Relaxed surfaces of Ti3ZnCu2Ga6 (P4/mmm)

Miller indices refer to the conventional cell with roughly a = 3.9 Å, c = 11.4 Å. A slab's termination, or an adsorbate's site, needn't be the most stable one. Unless it was free, the lattice is the bulk crystal's, which may come from another functional.

A (113) slab (8 Cu, 24 Ga, 12 Ti and 4 Zn atoms), relaxed in RPBE:
48
Lattice="5.6424 0 0 2.8212 14.3402 0 0 0 21.6151" pbc="T T F"
Ga 1.39 6.882 7.125
Ga 4.252 6.882 7.125
Zn 2.821 9.298 7.117
Ga 1.446 2.087 7.228
Ga 4.197 2.087 7.228
Ga 4.208 11.708 7.19
Ga 7.077 11.708 7.19
Cu 5.642 14.089 7.343
Cu 5.642 4.548 7.366
Ti 2.821 4.503 7.51
Ti 5.642 9.331 7.571
Ti 2.821 14.072 7.644
Ti 5.642 2.961 9.539
Ti 5.642 12.536 9.529
Ga 1.416 5.307 9.615
Ga 4.226 5.307 9.615
Zn 5.642 7.648 9.628
Ga 1.44 0.589 9.722
Ga 4.202 0.589 9.722
Cu 2.821 2.89 9.708
Ti 2.821 7.724 9.719
Ga 4.196 10.146 9.698
Ga 7.089 10.146 9.698
Cu 2.821 12.421 9.713
Cu 5.642 1.273 11.903
Ga 1.374 3.549 11.917
Ga 4.268 3.549 11.917
Ti 5.642 5.971 11.896
Cu 5.642 10.804 11.907
Ga 4.261 13.106 11.893
Ga 7.024 13.106 11.893
Zn 2.821 6.047 11.988
Ga 4.238 8.388 12
Ga 7.047 8.388 12
Ti 2.821 1.159 12.086
Ti 2.821 10.734 12.076
Ti 2.821 4.364 14.044
Ti 2.821 13.963 13.971
Ti 5.642 9.192 14.105
Cu 2.821 9.147 14.249
Cu 5.642 13.946 14.272
Ga 1.387 1.987 14.425
Ga 4.255 1.987 14.425
Ga 4.267 11.608 14.387
Ga 7.018 11.608 14.387
Zn 5.642 4.397 14.498
Ga 1.431 6.813 14.491
Ga 4.212 6.813 14.491

A (113) slab with H added as an adsorbate (16 Cu, 48 Ga, 1 H, 24 Ti and 8 Zn atoms), relaxed in RPBE with the first 48 atoms held:
97
Lattice="11.2848 0 0 2.8212 14.3402 0 0 0 21.6151" pbc="T T F"
Ga 1.39 6.882 5.875
Ga 4.252 6.882 5.875
Ga 7.033 6.882 5.875
Ga 9.894 6.882 5.875
Zn 2.821 9.298 5.867
Zn 8.464 9.298 5.867
Ga 4.208 11.708 5.94
Ga 7.077 11.708 5.94
Ga 9.851 11.708 5.94
Ga 12.719 11.708 5.94
Ga 1.446 2.087 5.978
Ga 4.197 2.087 5.978
Ga 7.088 2.087 5.978
Ga 9.839 2.087 5.978
Cu 5.642 4.548 6.116
Cu 11.285 4.548 6.116
Cu 5.642 14.089 6.093
Cu 11.285 14.089 6.093
Ti 2.821 4.503 6.26
Ti 8.464 4.503 6.26
Ti 5.642 9.331 6.321
Ti 11.285 9.331 6.321
Ti 2.821 14.072 6.394
Ti 8.464 14.072 6.394
Ti 5.642 2.961 8.289
Ti 11.285 2.961 8.289
Ti 5.642 12.536 8.279
Ti 11.285 12.536 8.279
Ga 1.416 5.307 8.365
Ga 4.226 5.307 8.365
Ga 7.059 5.307 8.365
Ga 9.868 5.307 8.365
Zn 5.642 7.648 8.378
Zn 11.285 7.648 8.378
Ga 4.196 10.146 8.448
Ga 7.089 10.146 8.448
Ga 9.838 10.146 8.448
Ga 12.731 10.146 8.448
Ga 1.44 0.589 8.472
Ga 4.202 0.589 8.472
Ga 7.082 0.589 8.472
Ga 9.845 0.589 8.472
Cu 2.821 2.89 8.458
Cu 8.464 2.89 8.458
Ti 2.821 7.724 8.469
Ti 8.464 7.724 8.469
Cu 2.821 12.421 8.463
Cu 8.464 12.421 8.463
Ti 5.642 5.975 10.646
Ti 11.286 5.97 10.648
Cu 5.642 10.799 10.649
Ga 4.261 13.105 10.646
Ga 9.894 13.124 10.646
Ga 12.663 13.106 10.649
Cu 5.645 1.273 10.657
Cu 11.293 1.274 10.66
Ga 1.373 3.549 10.668
Ga 4.264 3.552 10.657
Ga 7.016 3.551 10.665
Ga 9.908 3.55 10.663
Zn 2.822 6.049 10.735
Zn 8.465 6.049 10.743
Ga 4.235 8.384 10.749
Ga 12.689 8.389 10.747
Cu 11.277 10.81 10.66
Ga 7.009 13.11 10.655
Ti 2.815 1.163 10.82
Ti 8.469 1.165 10.827
Ga 7.05 8.398 10.756
Ga 9.88 8.391 10.752
Ti 2.821 10.735 10.815
Ti 8.467 10.756 10.843
Ti 2.838 13.957 12.724
Ti 2.824 4.366 12.789
Ti 8.464 4.354 12.795
Ti 8.443 13.919 12.753
Ti 5.625 9.184 12.859
Ti 11.296 9.181 12.855
Cu 8.487 9.099 13.023
Cu 2.823 9.157 12.991
Cu 11.286 13.943 13.016
Ga 4.268 1.999 13.148
Ga 4.269 11.611 13.131
Ga 9.956 11.596 13.122
Ga 12.683 11.6 13.133
Cu 5.615 14.011 13.087
Ga 1.391 1.997 13.184
Ga 7.02 1.969 13.152
Ga 9.904 1.977 13.165
Zn 5.646 4.397 13.246
Ga 1.437 6.806 13.241
Ga 4.205 6.805 13.234
Ga 7.072 6.804 13.245
Ga 9.856 6.799 13.243
Ga 7.055 11.433 13.158
Zn 11.29 4.394 13.262
H 7.012 13.256 13.865

A (113) slab with H added as an adsorbate (16 Cu, 48 Ga, 1 H, 24 Ti and 8 Zn atoms), relaxed in RPBE with the first 48 atoms held:
97
Lattice="11.2848 0 0 2.8212 14.3402 0 0 0 21.6151" pbc="T T F"
Ga 1.39 6.882 5.875
Ga 4.252 6.882 5.875
Ga 7.033 6.882 5.875
Ga 9.894 6.882 5.875
Zn 2.821 9.298 5.867
Zn 8.464 9.298 5.867
Ga 4.208 11.708 5.94
Ga 7.077 11.708 5.94
Ga 9.851 11.708 5.94
Ga 12.719 11.708 5.94
Ga 1.446 2.087 5.978
Ga 4.197 2.087 5.978
Ga 7.088 2.087 5.978
Ga 9.839 2.087 5.978
Cu 5.642 4.548 6.116
Cu 11.285 4.548 6.116
Cu 5.642 14.089 6.093
Cu 11.285 14.089 6.093
Ti 2.821 4.503 6.26
Ti 8.464 4.503 6.26
Ti 5.642 9.331 6.321
Ti 11.285 9.331 6.321
Ti 2.821 14.072 6.394
Ti 8.464 14.072 6.394
Ti 5.642 2.961 8.289
Ti 11.285 2.961 8.289
Ti 5.642 12.536 8.279
Ti 11.285 12.536 8.279
Ga 1.416 5.307 8.365
Ga 4.226 5.307 8.365
Ga 7.059 5.307 8.365
Ga 9.868 5.307 8.365
Zn 5.642 7.648 8.378
Zn 11.285 7.648 8.378
Ga 4.196 10.146 8.448
Ga 7.089 10.146 8.448
Ga 9.838 10.146 8.448
Ga 12.731 10.146 8.448
Ga 1.44 0.589 8.472
Ga 4.202 0.589 8.472
Ga 7.082 0.589 8.472
Ga 9.845 0.589 8.472
Cu 2.821 2.89 8.458
Cu 8.464 2.89 8.458
Ti 2.821 7.724 8.469
Ti 8.464 7.724 8.469
Cu 2.821 12.421 8.463
Cu 8.464 12.421 8.463
Ti 11.271 5.979 10.644
Ga 4.254 13.11 10.643
Ga 7.021 13.118 10.648
Ga 9.901 13.106 10.641
Ga 12.66 13.109 10.641
Cu 5.639 1.263 10.652
Cu 11.287 1.281 10.658
Ga 4.278 3.543 10.668
Ga 7.019 3.55 10.661
Ga 1.382 3.565 10.672
Ga 9.91 3.552 10.669
Zn 2.811 6.038 10.744
Ti 5.63 5.974 10.655
Zn 8.456 6.054 10.743
Ga 4.235 8.392 10.744
Ga 7.045 8.393 10.746
Cu 5.638 10.815 10.654
Cu 11.283 10.806 10.658
Ti 2.806 1.172 10.833
Ti 8.454 1.164 10.833
Ga 9.876 8.393 10.754
Ga 12.689 8.386 10.752
Ti 2.815 10.737 10.825
Ti 8.458 10.74 10.821
Ti 2.81 13.958 12.718
Ti 8.48 13.952 12.731
Ti 2.865 4.342 12.823
Ti 8.469 4.368 12.8
Ti 5.645 9.207 12.845
Ti 11.288 9.182 12.859
Cu 2.818 9.165 13.009
Cu 8.474 9.169 13.009
Cu 5.607 13.89 13.037
Cu 11.287 13.947 13.017
Ga 1.348 1.981 13.148
Ga 4.254 11.6 13.14
Ga 7.017 11.614 13.134
Ga 9.912 11.589 13.133
Ga 12.653 11.605 13.134
Ga 4.196 1.803 13.163
Ga 7.009 2.004 13.156
Ga 9.883 1.984 13.173
Zn 11.3 4.396 13.248
Zn 5.755 4.512 13.223
Ga 1.445 6.81 13.249
Ga 9.867 6.812 13.246
Ga 4.208 6.861 13.213
Ga 7.107 6.874 13.273
H 4.257 3.572 13.89
